Relaxed structures from a DFT study of interstitial N at the ⟨100⟩ edge dislocation in Mo (Im-3m)

They can include metastable forms and reference structures, such as a clean host or a free molecule. Learned potentials proposed many of the starting structures, and made any amorphous part.

The defect in the dipole's cell (Mo588N), relaxed in PBEsol with the first 384 atoms held:
589
Lattice="33.1361 0 0 0.0801 30.9729 2.2131 0 0 8.8525" pbc="T T T"
Mo 2.434 0.115 2.214
Mo 5.752 0.269 2.214
Mo 9.05 0.395 2.215
Mo 30.522 2.029 2.214
Mo 0.67 2.172 2.214
Mo 3.99 2.324 2.214
Mo 7.349 2.524 2.214
Mo 10.694 2.629 2.215
Mo 28.83 4.128 2.214
Mo 32.056 4.253 2.214
Mo 2.166 4.386 2.214
Mo 5.458 4.538 2.214
Mo 12.685 4.525 2.216
Mo 8.857 4.796 2.215
Mo 24.039 6.228 2.215
Mo 27.196 6.273 2.215
Mo 17.724 6.394 2.215
Mo 30.359 6.372 2.214
Mo 0.39 6.494 2.215
Mo 3.573 6.622 2.215
Mo 11.289 6.626 2.218
Mo 14.548 6.554 2.215
Mo 6.757 6.777 2.215
Mo 19.416 8.543 2.215
Mo 22.511 8.459 2.215
Mo 25.614 8.457 2.215
Mo 28.721 8.528 2.214
Mo 31.82 8.642 2.214
Mo 16.344 8.687 2.215
Mo 1.76 8.773 2.214
Mo 13.34 8.846 2.216
Mo 4.787 8.926 2.214
Mo 7.712 9.121 2.216
Mo 10.466 9.086 2.216
Mo 21.018 10.728 2.215
Mo 24.078 10.677 2.214
Mo 27.144 10.715 2.214
Mo 30.202 10.817 2.214
Mo 17.98 10.856 2.215
Mo 0.104 10.951 2.214
Mo 14.979 11.032 2.215
Mo 3.113 11.105 2.214
Mo 12.019 11.245 2.215
Mo 6.087 11.284 2.215
Mo 9.059 11.44 2.216
Mo 22.566 12.93 2.214
Mo 25.606 12.921 2.214
Mo 19.54 13.039 2.215
Mo 28.644 13.005 2.214
Mo 31.664 13.139 2.214
Mo 16.539 13.212 2.215
Mo 1.531 13.295 2.214
Mo 13.554 13.409 2.215
Mo 4.524 13.46 2.214
Mo 7.526 13.598 2.215
Mo 10.556 13.59 2.215
Mo 24.084 15.144 2.214
Mo 21.055 15.217 2.214
Mo 27.115 15.193 2.214
Mo 30.127 15.33 2.214
Mo 18.055 15.391 2.215
Mo 33.128 15.487 2.214
Mo 2.993 15.645 2.214
Mo 15.066 15.583 2.214
Mo 6.005 15.781 2.215
Mo 9.036 15.83 2.215
Mo 12.066 15.757 2.214
Mo 28.596 17.514 2.215
Mo 31.589 17.68 2.214
Mo 1.456 17.835 2.215
Mo 13.58 17.935 2.214
Mo 4.477 17.969 2.215
Mo 10.555 18.044 2.214
Mo 7.514 18.054 2.215
Mo 30.007 19.87 2.215
Mo 33.016 20.023 2.215
Mo 2.918 20.157 2.215
Mo 5.977 20.26 2.215
Mo 9.043 20.297 2.214
Mo 31.36 22.201 2.214
Mo 1.3 22.333 2.214
Mo 4.4 22.446 2.214
Mo 7.506 22.517 2.214
Mo 32.73 24.48 2.214
Mo 2.761 24.602 2.214
Mo 5.925 24.702 2.214
Mo 9.081 24.747 2.214
Mo 1.064 26.721 2.214
Mo 4.29 26.847 2.214
Mo 7.504 26.938 2.214
Mo 32.45 28.802 2.214
Mo 2.599 28.945 2.214
Mo 5.874 29.08 2.214
Mo 9.124 29.161 2.214
Mo 30.687 30.859 2.214
Mo 0.778 0.038 4.427
Mo 4.091 0.192 4.427
Mo 7.407 0.346 4.428
Mo 10.68 0.395 4.428
Mo 32.161 2.1 4.427
Mo 2.322 2.247 4.427
Mo 5.661 2.414 4.427
Mo 12.339 2.514 4.428
Mo 9 2.595 4.428
Mo 27.222 4.077 4.428
Mo 30.44 4.188 4.428
Mo 0.538 4.319 4.428
Mo 14.342 4.405 4.428
Mo 3.791 4.456 4.427
Mo 7.144 4.661 4.428
Mo 10.455 4.899 4.429
Mo 22.459 6.238 4.428
Mo 25.615 6.241 4.428
Mo 19.301 6.326 4.428
Mo 28.774 6.317 4.427
Mo 31.938 6.432 4.428
Mo 16.128 6.475 4.428
Mo 1.97 6.557 4.427
Mo 12.932 6.615 4.43
Mo 5.148 6.69 4.428
Mo 8.415 6.878 4.427
Mo 24.06 8.447 4.428
Mo 20.96 8.493 4.428
Mo 27.167 8.486 4.428
Mo 17.872 8.609 4.428
Mo 30.271 8.582 4.427
Mo 0.225 8.705 4.427
Mo 3.281 8.844 4.428
Mo 14.824 8.769 4.429
Mo 11.86 8.926 4.429
Mo 6.259 9.002 4.428
Mo 9.098 9.301 4.43
Mo 22.546 10.692 4.428
Mo 25.611 10.685 4.427
Mo 19.496 10.786 4.428
Mo 28.675 10.76 4.427
Mo 16.474 10.94 4.428
Mo 31.725 10.88 4.427
Mo 1.613 11.026 4.427
Mo 13.495 11.123 4.428
Mo 4.602 11.191 4.428
Mo 7.555 11.398 4.428
Mo 10.557 11.389 4.429
Mo 24.086 12.912 4.427
Mo 21.05 12.973 4.428
Mo 27.127 12.953 4.427
Mo 18.036 13.118 4.428
Mo 30.156 13.068 4.427
Mo 0.031 13.216 4.427
Mo 15.046 13.31 4.428
Mo 3.028 13.378 4.427
Mo 6.022 13.54 4.428
Mo 12.062 13.508 4.428
Mo 9.043 13.622 4.428
Mo 22.567 15.163 4.427
Mo 25.603 15.153 4.427
Mo 19.554 15.298 4.428
Mo 28.623 15.259 4.427
Mo 31.628 15.407 4.428
Mo 16.56 15.487 4.427
Mo 1.492 15.567 4.427
Mo 4.498 15.715 4.428
Mo 13.567 15.676 4.427
Mo 7.518 15.821 4.428
Mo 10.553 15.811 4.428
Mo 27.098 17.434 4.427
Mo 30.093 17.596 4.428
Mo 33.089 17.759 4.428
Mo 2.965 17.906 4.428
Mo 5.994 18.022 4.428
Mo 12.071 18.002 4.427
Mo 9.035 18.062 4.428
Mo 31.508 19.949 4.428
Mo 1.396 20.094 4.428
Mo 4.446 20.214 4.428
Mo 7.51 20.289 4.427
Mo 10.575 20.283 4.427
Mo 32.895 22.269 4.428
Mo 2.85 22.392 4.428
Mo 5.954 22.488 4.427
Mo 9.06 22.527 4.427
Mo 1.182 24.542 4.427
Mo 4.346 24.657 4.427
Mo 7.506 24.734 4.427
Mo 32.583 26.655 4.427
Mo 2.68 26.786 4.427
Mo 5.898 26.898 4.427
Mo 9.107 26.956 4.427
Mo 0.96 28.874 4.427
Mo 4.24 29.016 4.427
Mo 7.503 29.132 4.427
Mo 32.342 30.936 4.427
Mo 2.434 0.115 6.641
Mo 5.753 0.269 6.64
Mo 9.05 0.395 6.641
Mo 30.522 2.029 6.641
Mo 0.67 2.172 6.641
Mo 3.99 2.324 6.64
Mo 7.349 2.524 6.641
Mo 10.694 2.629 6.641
Mo 28.83 4.128 6.641
Mo 32.056 4.253 6.641
Mo 2.166 4.386 6.641
Mo 5.458 4.538 6.64
Mo 12.685 4.525 6.642
Mo 8.857 4.797 6.641
Mo 24.039 6.228 6.641
Mo 27.196 6.273 6.641
Mo 17.724 6.394 6.641
Mo 30.359 6.372 6.64
Mo 0.39 6.494 6.641
Mo 3.573 6.622 6.641
Mo 11.289 6.626 6.643
Mo 14.548 6.554 6.642
Mo 6.757 6.777 6.641
Mo 19.416 8.543 6.641
Mo 22.511 8.459 6.641
Mo 25.614 8.457 6.641
Mo 28.721 8.528 6.641
Mo 31.82 8.642 6.64
Mo 16.344 8.687 6.642
Mo 1.76 8.773 6.64
Mo 13.34 8.846 6.643
Mo 4.787 8.926 6.641
Mo 7.712 9.121 6.642
Mo 10.466 9.086 6.643
Mo 21.018 10.728 6.641
Mo 24.078 10.677 6.641
Mo 27.144 10.715 6.64
Mo 30.202 10.817 6.64
Mo 17.98 10.856 6.641
Mo 0.104 10.951 6.64
Mo 14.979 11.032 6.641
Mo 3.113 11.105 6.64
Mo 12.019 11.245 6.641
Mo 6.087 11.284 6.641
Mo 9.059 11.44 6.642
Mo 22.566 12.93 6.641
Mo 25.606 12.921 6.64
Mo 19.54 13.039 6.641
Mo 28.644 13.005 6.64
Mo 31.664 13.139 6.64
Mo 16.539 13.212 6.641
Mo 1.531 13.295 6.64
Mo 13.554 13.409 6.641
Mo 4.524 13.46 6.64
Mo 7.526 13.598 6.641
Mo 10.556 13.59 6.641
Mo 24.084 15.144 6.64
Mo 21.055 15.217 6.64
Mo 27.115 15.193 6.64
Mo 30.127 15.33 6.64
Mo 18.055 15.391 6.641
Mo 33.128 15.487 6.64
Mo 2.993 15.645 6.641
Mo 15.066 15.583 6.64
Mo 6.005 15.781 6.641
Mo 9.036 15.83 6.641
Mo 12.066 15.757 6.641
Mo 28.596 17.514 6.641
Mo 31.589 17.68 6.641
Mo 1.456 17.835 6.641
Mo 13.58 17.935 6.64
Mo 4.477 17.969 6.641
Mo 10.555 18.044 6.64
Mo 7.514 18.054 6.641
Mo 30.007 19.87 6.641
Mo 33.016 20.023 6.641
Mo 2.918 20.157 6.641
Mo 5.977 20.26 6.641
Mo 9.043 20.297 6.64
Mo 31.36 22.201 6.641
Mo 1.3 22.333 6.641
Mo 4.4 22.446 6.641
Mo 7.506 22.517 6.64
Mo 32.73 24.48 6.64
Mo 2.761 24.602 6.641
Mo 5.925 24.702 6.64
Mo 9.081 24.747 6.64
Mo 1.064 26.721 6.64
Mo 4.29 26.847 6.64
Mo 7.504 26.938 6.64
Mo 32.45 28.802 6.641
Mo 2.599 28.945 6.64
Mo 5.874 29.08 6.64
Mo 9.124 29.161 6.64
Mo 30.687 30.859 6.641
Mo 0.778 0.038 8.854
Mo 4.091 0.192 8.854
Mo 7.407 0.346 8.854
Mo 10.68 0.395 8.855
Mo 32.161 2.1 8.854
Mo 2.322 2.247 8.854
Mo 5.661 2.414 8.854
Mo 12.339 2.514 8.855
Mo 9 2.595 8.855
Mo 27.222 4.077 8.854
Mo 30.44 4.188 8.854
Mo 0.538 4.319 8.854
Mo 14.341 4.405 8.855
Mo 3.791 4.456 8.854
Mo 7.144 4.661 8.855
Mo 10.456 4.897 8.856
Mo 22.459 6.238 8.855
Mo 25.615 6.241 8.855
Mo 19.301 6.326 8.855
Mo 28.774 6.317 8.854
Mo 31.938 6.432 8.855
Mo 16.128 6.475 8.855
Mo 1.97 6.557 8.854
Mo 12.932 6.615 8.857
Mo 5.148 6.69 8.855
Mo 8.415 6.878 8.854
Mo 24.06 8.447 8.855
Mo 20.96 8.493 8.855
Mo 27.167 8.486 8.854
Mo 17.872 8.609 8.855
Mo 30.271 8.582 8.854
Mo 0.225 8.705 8.854
Mo 3.281 8.844 8.854
Mo 14.824 8.769 8.856
Mo 11.86 8.926 8.856
Mo 6.259 9.002 8.855
Mo 9.098 9.301 8.856
Mo 22.546 10.692 8.854
Mo 25.611 10.685 8.854
Mo 19.496 10.786 8.855
Mo 28.675 10.76 8.854
Mo 16.474 10.94 8.855
Mo 31.725 10.88 8.854
Mo 1.613 11.026 8.854
Mo 13.495 11.123 8.855
Mo 4.602 11.192 8.854
Mo 7.555 11.398 8.854
Mo 10.557 11.389 8.855
Mo 24.086 12.912 8.854
Mo 21.05 12.973 8.854
Mo 27.127 12.953 8.854
Mo 18.036 13.118 8.855
Mo 30.156 13.068 8.854
Mo 0.031 13.216 8.854
Mo 15.046 13.31 8.855
Mo 3.028 13.378 8.854
Mo 6.022 13.54 8.855
Mo 12.062 13.508 8.855
Mo 9.043 13.622 8.855
Mo 22.567 15.163 8.854
Mo 25.603 15.153 8.854
Mo 19.554 15.298 8.854
Mo 28.623 15.259 8.854
Mo 31.628 15.407 8.854
Mo 16.56 15.487 8.854
Mo 1.492 15.567 8.854
Mo 4.498 15.715 8.855
Mo 13.567 15.676 8.854
Mo 7.518 15.821 8.855
Mo 10.553 15.811 8.854
Mo 27.098 17.434 8.853
Mo 30.093 17.596 8.855
Mo 33.089 17.759 8.855
Mo 2.965 17.906 8.854
Mo 5.994 18.022 8.855
Mo 12.071 18.002 8.854
Mo 9.035 18.062 8.854
Mo 31.508 19.949 8.854
Mo 1.396 20.094 8.855
Mo 4.446 20.214 8.854
Mo 7.51 20.289 8.854
Mo 10.575 20.283 8.854
Mo 32.895 22.269 8.854
Mo 2.85 22.392 8.854
Mo 5.954 22.488 8.854
Mo 9.06 22.527 8.854
Mo 1.182 24.542 8.854
Mo 4.346 24.657 8.854
Mo 7.506 24.734 8.854
Mo 32.583 26.655 8.854
Mo 2.68 26.786 8.854
Mo 5.898 26.898 8.854
Mo 9.107 26.956 8.854
Mo 0.96 28.874 8.854
Mo 4.24 29.016 8.854
Mo 7.503 29.132 8.854
Mo 32.342 30.936 8.854
Mo 20.538 26.427 2.134
Mo 15.675 0.065 2.215
Mo 12.321 0.324 2.215
Mo 23.997 1.818 2.215
Mo 20.755 1.866 2.214
Mo 27.249 1.899 2.215
Mo 17.474 2.062 2.214
Mo 14.124 2.303 2.215
Mo 22.415 4.029 2.215
Mo 25.618 4.04 2.215
Mo 19.207 4.131 2.215
Mo 15.974 4.304 2.214
Mo 20.884 6.272 2.215
Mo 22.564 17.381 2.215
Mo 25.594 17.376 2.215
Mo 19.564 17.564 2.214
Mo 16.581 17.764 2.215
Mo 24.064 19.533 2.214
Mo 21.094 19.718 2.212
Mo 27.034 19.69 2.214
Mo 18.142 19.948 2.213
Mo 15.141 20.117 2.214
Mo 12.102 20.245 2.214
Mo 22.648 21.841 2.22
Mo 25.409 21.855 2.214
Mo 28.336 22.045 2.214
Mo 19.783 22.149 2.205
Mo 16.774 22.286 2.215
Mo 13.703 22.428 2.214
Mo 10.608 22.513 2.214
Mo 26.379 24.192 2.216
Mo 29.555 24.349 2.215
Mo 18.558 24.437 2.217
Mo 15.385 24.577 2.216
Mo 12.229 24.699 2.215
Mo 24.293 26.177 2.217
Mo 27.677 26.435 2.217
Mo 30.959 26.587 2.214
Mo 17.114 26.673 2.222
Mo 13.904 26.841 2.217
Mo 10.702 26.944 2.215
Mo 22.498 28.367 2.234
Mo 25.797 28.452 2.213
Mo 18.981 28.668 2.211
Mo 29.141 28.652 2.215
Mo 15.633 28.916 2.217
Mo 12.359 29.103 2.215
Mo 20.802 30.636 2.215
Mo 24.086 30.593 2.215
Mo 27.376 30.71 2.215
Mo 17.44 30.914 2.217
Mo 21.887 24.266 2.295
Mo 13.978 0.2 4.426
Mo 22.376 1.824 4.426
Mo 25.621 1.847 4.427
Mo 19.118 1.953 4.426
Mo 28.884 1.961 4.428
Mo 15.803 2.176 4.427
Mo 24.013 4.021 4.427
Mo 20.81 4.067 4.427
Mo 17.584 4.214 4.427
Mo 24.078 17.351 4.427
Mo 21.057 17.465 4.427
Mo 18.074 17.664 4.427
Mo 15.085 17.856 4.427
Mo 22.563 19.579 4.427
Mo 25.563 19.581 4.427
Mo 28.519 19.781 4.427
Mo 19.623 19.853 4.427
Mo 16.647 20.038 4.427
Mo 13.625 20.187 4.427
Mo 24.019 21.691 4.426
Mo 21.248 22.037 4.426
Mo 26.864 21.97 4.427
Mo 29.841 22.128 4.427
Mo 18.298 22.219 4.426
Mo 15.248 22.363 4.427
Mo 12.159 22.479 4.427
Mo 24.726 24.106 4.429
Mo 27.983 24.281 4.427
Mo 20.208 24.382 4.425
Mo 31.155 24.416 4.428
Mo 16.989 24.504 4.427
Mo 13.814 24.645 4.427
Mo 10.659 24.734 4.427
Mo 22.649 26.108 4.427
Mo 25.999 26.317 4.427
Mo 29.337 26.517 4.427
Mo 18.795 26.58 4.427
Mo 15.514 26.762 4.427
Mo 12.298 26.905 4.427
Mo 20.798 28.421 4.427
Mo 24.146 28.388 4.428
Mo 27.472 28.565 4.428
Mo 30.802 28.728 4.428
Mo 17.308 28.8 4.427
Mo 13.995 29.016 4.428
Mo 10.741 29.151 4.428
Mo 22.44 30.58 4.427
Mo 25.721 30.633 4.427
Mo 19.144 30.761 4.427
Mo 29.033 30.785 4.428
Mo 15.657 0.073 6.641
Mo 12.318 0.324 6.641
Mo 24.003 1.822 6.641
Mo 20.756 1.869 6.64
Mo 27.251 1.897 6.641
Mo 17.467 2.062 6.641
Mo 14.12 2.303 6.641
Mo 22.415 4.028 6.641
Mo 25.616 4.038 6.641
Mo 19.206 4.13 6.641
Mo 15.975 4.303 6.641
Mo 20.884 6.272 6.641
Mo 22.564 17.38 6.639
Mo 25.594 17.376 6.64
Mo 19.564 17.564 6.64
Mo 16.581 17.764 6.639
Mo 24.064 19.533 6.639
Mo 21.094 19.719 6.642
Mo 27.034 19.69 6.639
Mo 18.142 19.948 6.64
Mo 15.141 20.117 6.64
Mo 12.102 20.245 6.64
Mo 22.648 21.843 6.632
Mo 25.409 21.854 6.639
Mo 28.336 22.046 6.641
Mo 19.783 22.149 6.647
Mo 16.774 22.286 6.639
Mo 13.703 22.428 6.64
Mo 10.608 22.513 6.64
Mo 26.379 24.192 6.638
Mo 21.887 24.268 6.555
Mo 29.554 24.349 6.64
Mo 18.558 24.438 6.636
Mo 15.385 24.577 6.637
Mo 12.229 24.699 6.64
Mo 24.294 26.178 6.638
Mo 27.677 26.435 6.639
Mo 30.959 26.587 6.64
Mo 17.114 26.673 6.633
Mo 13.904 26.841 6.637
Mo 10.702 26.944 6.64
Mo 22.499 28.368 6.621
Mo 25.797 28.453 6.642
Mo 18.98 28.668 6.642
Mo 29.141 28.652 6.641
Mo 15.633 28.916 6.638
Mo 12.359 29.103 6.64
Mo 20.802 30.636 6.639
Mo 24.086 30.593 6.64
Mo 27.376 30.71 6.64
Mo 17.44 30.914 6.637
Mo 20.537 26.428 6.719
Mo 13.978 0.2 8.856
Mo 22.376 1.824 8.855
Mo 25.621 1.847 8.855
Mo 19.118 1.953 8.854
Mo 28.884 1.96 8.854
Mo 15.802 2.175 8.855
Mo 24.013 4.021 8.855
Mo 20.81 4.067 8.854
Mo 17.584 4.214 8.854
Mo 24.077 17.352 8.853
Mo 21.057 17.463 8.853
Mo 18.073 17.666 8.853
Mo 15.085 17.857 8.853
Mo 22.566 19.572 8.852
Mo 25.566 19.577 8.854
Mo 28.52 19.781 8.854
Mo 19.627 19.854 8.853
Mo 16.645 20.032 8.853
Mo 13.624 20.188 8.853
Mo 24.025 21.679 8.852
Mo 21.27 22.046 8.852
Mo 26.867 21.967 8.853
Mo 29.843 22.128 8.854
Mo 18.3 22.21 8.852
Mo 15.244 22.358 8.853
Mo 12.157 22.478 8.853
Mo 24.755 24.086 8.854
Mo 27.984 24.281 8.853
Mo 20.192 24.368 8.853
Mo 31.154 24.416 8.854
Mo 16.971 24.489 8.853
Mo 13.809 24.644 8.853
Mo 10.658 24.734 8.853
Mo 22.749 26.069 8.854
Mo 26.021 26.311 8.853
N 20.682 26.419 8.853
Mo 29.338 26.517 8.854
Mo 18.589 26.604 8.853
Mo 15.482 26.76 8.854
Mo 12.294 26.905 8.853
Mo 24.141 28.382 8.854
Mo 20.786 28.483 8.852
Mo 27.473 28.564 8.854
Mo 30.802 28.728 8.854
Mo 17.257 28.828 8.853
Mo 13.986 29.018 8.854
Mo 10.74 29.152 8.854
Mo 22.462 30.595 8.854
Mo 25.728 30.637 8.854
Mo 19.135 30.777 8.854
Mo 29.035 30.784 8.854

The defect in the perfect supercell (Mo252N), relaxed in PBEsol with the first 48 atoms held:
253
Lattice="21.9088 0 0 10.9544 19.9182 0 0 0 8.8525" pbc="T T T"
Mo 10.954 2.213 0
Mo 10.954 6.639 0
Mo 9.39 8.853 0
Mo 12.519 8.853 0
Mo 7.825 11.066 0
Mo 10.954 11.066 0
Mo 14.084 11.066 0
Mo 15.649 13.279 0
Mo 28.169 13.279 0
Mo 20.344 15.492 0
Mo 23.474 15.492 0
Mo 21.909 17.705 0
Mo 10.954 0 2.213
Mo 10.954 4.426 2.213
Mo 10.954 8.853 2.213
Mo 9.39 11.066 2.213
Mo 12.519 11.066 2.213
Mo 17.214 13.279 2.213
Mo 26.604 13.279 2.213
Mo 18.779 15.492 2.213
Mo 21.909 15.492 2.213
Mo 25.039 15.492 2.213
Mo 20.344 17.705 2.213
Mo 23.474 17.705 2.213
Mo 10.954 2.213 4.426
Mo 10.954 6.639 4.426
Mo 9.39 8.853 4.426
Mo 12.519 8.853 4.426
Mo 7.825 11.066 4.426
Mo 10.954 11.066 4.426
Mo 14.084 11.066 4.426
Mo 15.649 13.279 4.426
Mo 28.169 13.279 4.426
Mo 20.344 15.492 4.426
Mo 23.474 15.492 4.426
Mo 21.909 17.705 4.426
Mo 10.954 0 6.639
Mo 10.954 4.426 6.639
Mo 10.954 8.853 6.639
Mo 9.39 11.066 6.639
Mo 12.519 11.066 6.639
Mo 17.214 13.279 6.639
Mo 26.604 13.279 6.639
Mo 18.779 15.492 6.639
Mo 21.909 15.492 6.639
Mo 25.039 15.492 6.639
Mo 20.344 17.705 6.639
Mo 23.474 17.705 6.639
Mo 6.255 4.425 0.002
Mo 12.52 4.426 -0.001
Mo 15.654 4.426 0.003
Mo 3.136 4.451 0.028
Mo 18.772 4.45 0.026
Mo 4.703 6.649 0.009
Mo 7.826 6.639 0.003
Mo 14.083 6.639 0.002
Mo 17.207 6.648 0.008
Mo 20.317 6.699 0.032
Mo 23.501 6.701 0.036
Mo 6.263 8.854 0.005
Mo 15.646 8.854 0.005
Mo 18.769 8.871 0.016
Mo 21.908 8.882 0.031
Mo 25.05 8.872 0.016
Mo 17.213 11.071 0.007
Mo 20.341 11.08 0.013
Mo 23.477 11.079 0.013
Mo 26.605 11.07 0.007
Mo 18.778 13.283 0.004
Mo 21.909 13.285 0.007
Mo 25.04 13.284 0.004
Mo 21.913 4.687 0.265
Mo 1.567 -0.001 2.165
Mo 7.825 0 2.211
Mo 14.082 0.001 2.211
Mo 3.136 2.21 2.193
Mo 6.258 2.212 2.208
Mo 9.39 2.214 2.211
Mo 12.52 2.214 2.211
Mo 15.651 2.213 2.21
Mo 18.771 2.212 2.191
Mo 21.908 2.217 2.209
Mo 4.705 4.43 2.219
Mo 7.826 4.426 2.213
Mo 14.082 4.426 2.214
Mo 17.205 4.429 2.218
Mo 6.262 6.641 2.22
Mo 9.389 6.638 2.214
Mo 12.517 6.639 2.214
Mo 15.647 6.641 2.22
Mo 18.771 6.659 2.243
Mo 25.048 6.66 2.245
Mo 7.827 8.853 2.215
Mo 14.081 8.853 2.215
Mo 17.207 8.859 2.224
Mo 20.337 8.876 2.244
Mo 23.48 8.876 2.245
Mo 26.61 8.86 2.225
Mo 6.263 11.067 2.216
Mo 15.647 11.067 2.218
Mo 18.775 11.075 2.224
Mo 21.909 11.08 2.232
Mo 25.043 11.077 2.226
Mo 7.823 13.274 2.208
Mo 10.954 13.273 2.205
Mo 14.086 13.274 2.207
Mo 20.343 13.285 2.22
Mo 23.475 13.284 2.219
Mo 9.388 15.481 2.198
Mo 12.522 15.48 2.2
Mo 15.651 15.489 2.207
Mo 28.167 15.49 2.207
Mo 10.954 17.68 2.17
Mo 14.088 17.698 2.192
Mo 17.216 17.704 2.206
Mo 26.601 17.704 2.205
Mo 29.73 17.697 2.192
Mo 15.653 19.915 2.199
Mo 28.164 19.915 2.197
Mo 31.296 19.915 2.163
Mo 20.315 4.449 2.266
Mo 23.505 4.449 2.268
Mo 21.91 6.722 2.316
Mo 10.953 19.836 4.323
Mo 6.262 -0.001 4.419
Mo 9.391 0.001 4.425
Mo 12.52 0.001 4.425
Mo 15.647 -0.001 4.419
Mo 1.593 2.191 4.373
Mo 4.704 2.211 4.42
Mo 7.826 2.213 4.425
Mo 14.082 2.213 4.426
Mo 17.204 2.21 4.42
Mo 20.312 2.191 4.371
Mo 3.137 4.428 4.448
Mo 6.258 4.427 4.429
Mo 9.389 4.426 4.428
Mo 12.518 4.426 4.428
Mo 15.65 4.428 4.431
Mo 18.773 4.43 4.446
Mo 21.909 4.423 4.43
Mo 4.699 6.644 4.442
Mo 7.826 6.639 4.428
Mo 14.083 6.64 4.428
Mo 17.209 6.643 4.44
Mo 6.262 8.854 4.434
Mo 15.647 8.854 4.433
Mo 18.776 8.861 4.447
Mo 25.042 8.862 4.447
Mo 17.212 11.069 4.431
Mo 20.341 11.078 4.44
Mo 23.475 11.077 4.441
Mo 26.605 11.068 4.432
Mo 9.389 13.274 4.42
Mo 12.52 13.273 4.419
Mo 18.777 13.284 4.432
Mo 21.909 13.285 4.434
Mo 25.041 13.284 4.432
Mo 10.954 15.478 4.407
Mo 14.088 15.483 4.415
Mo 17.216 15.491 4.421
Mo 26.601 15.491 4.423
Mo 29.729 15.481 4.413
Mo 12.526 17.683 4.395
Mo 15.656 17.699 4.415
Mo 18.782 17.705 4.424
Mo 25.036 17.705 4.424
Mo 28.162 17.698 4.414
Mo 31.292 17.682 4.394
Mo 14.092 19.899 4.396
Mo 29.724 19.898 4.394
Mo 20.341 6.641 4.474
Mo 23.476 6.643 4.476
Mo 21.909 8.878 4.469
Mo 21.904 1.953 6.374
Mo 7.825 0.001 6.637
Mo 14.082 0.001 6.636
Mo 3.136 2.189 6.613
Mo 6.255 2.214 6.636
Mo 9.389 2.213 6.639
Mo 12.52 2.215 6.641
Mo 15.654 2.215 6.638
Mo 18.772 2.189 6.611
Mo 4.675 4.426 6.648
Mo 7.819 4.426 6.641
Mo 14.089 4.426 6.64
Mo 17.234 4.425 6.645
Mo 6.259 6.639 6.645
Mo 9.389 6.639 6.64
Mo 12.518 6.638 6.641
Mo 15.649 6.639 6.645
Mo 7.826 8.852 6.641
Mo 14.082 8.852 6.641
Mo 17.209 8.86 6.649
Mo 6.261 11.066 6.643
Mo 15.647 11.066 6.642
Mo 18.776 11.072 6.648
Mo 25.041 11.073 6.649
Mo 7.824 13.274 6.635
Mo 10.954 13.273 6.632
Mo 14.085 13.275 6.635
Mo 20.343 13.285 6.645
Mo 23.474 13.284 6.645
Mo 9.386 15.479 6.626
Mo 12.522 15.478 6.626
Mo 15.65 15.487 6.632
Mo 28.167 15.488 6.631
Mo 10.955 17.676 6.608
Mo 14.094 17.687 6.623
Mo 17.217 17.704 6.634
Mo 26.601 17.704 6.634
Mo 29.722 17.686 6.623
Mo 12.545 19.859 6.607
Mo 15.656 19.91 6.631
Mo 28.16 19.909 6.63
Mo 31.271 19.857 6.603
Mo 20.384 4.397 6.679
Mo 23.434 4.399 6.681
Mo 18.777 6.644 6.656
Mo 25.04 6.643 6.657
Mo 21.908 6.674 6.679
Mo 20.337 8.871 6.659
Mo 23.479 8.871 6.66
Mo 26.608 8.86 6.65
Mo 21.909 11.079 6.657
N 21.909 3.32 7.746
Mo 6.259 0 8.847
Mo 15.649 0 8.846
Mo 1.525 2.243 8.812
Mo 4.674 2.215 8.847
Mo 17.234 2.215 8.843
Mo 20.384 2.24 8.81
Mo 9.389 13.274 8.847
Mo 12.521 13.273 8.847
Mo 10.954 15.479 8.834
Mo 14.087 15.486 8.843
Mo 17.216 15.491 8.849
Mo 26.603 15.492 8.849
Mo 29.731 15.485 8.842
Mo 12.526 17.687 8.833
Mo 15.654 17.698 8.842
Mo 28.164 17.698 8.841
Mo 31.293 17.688 8.832
Mo 10.955 19.885 8.812
Mo 14.085 19.914 8.835
Mo 29.732 19.915 8.834
Mo 9.391 0.001 8.851
Mo 12.52 0.001 8.851
Mo 7.819 2.213 8.851
Mo 14.089 2.213 8.851
Mo 9.388 4.424 8.851
Mo 18.781 17.706 8.851
Mo 25.037 17.706 8.851
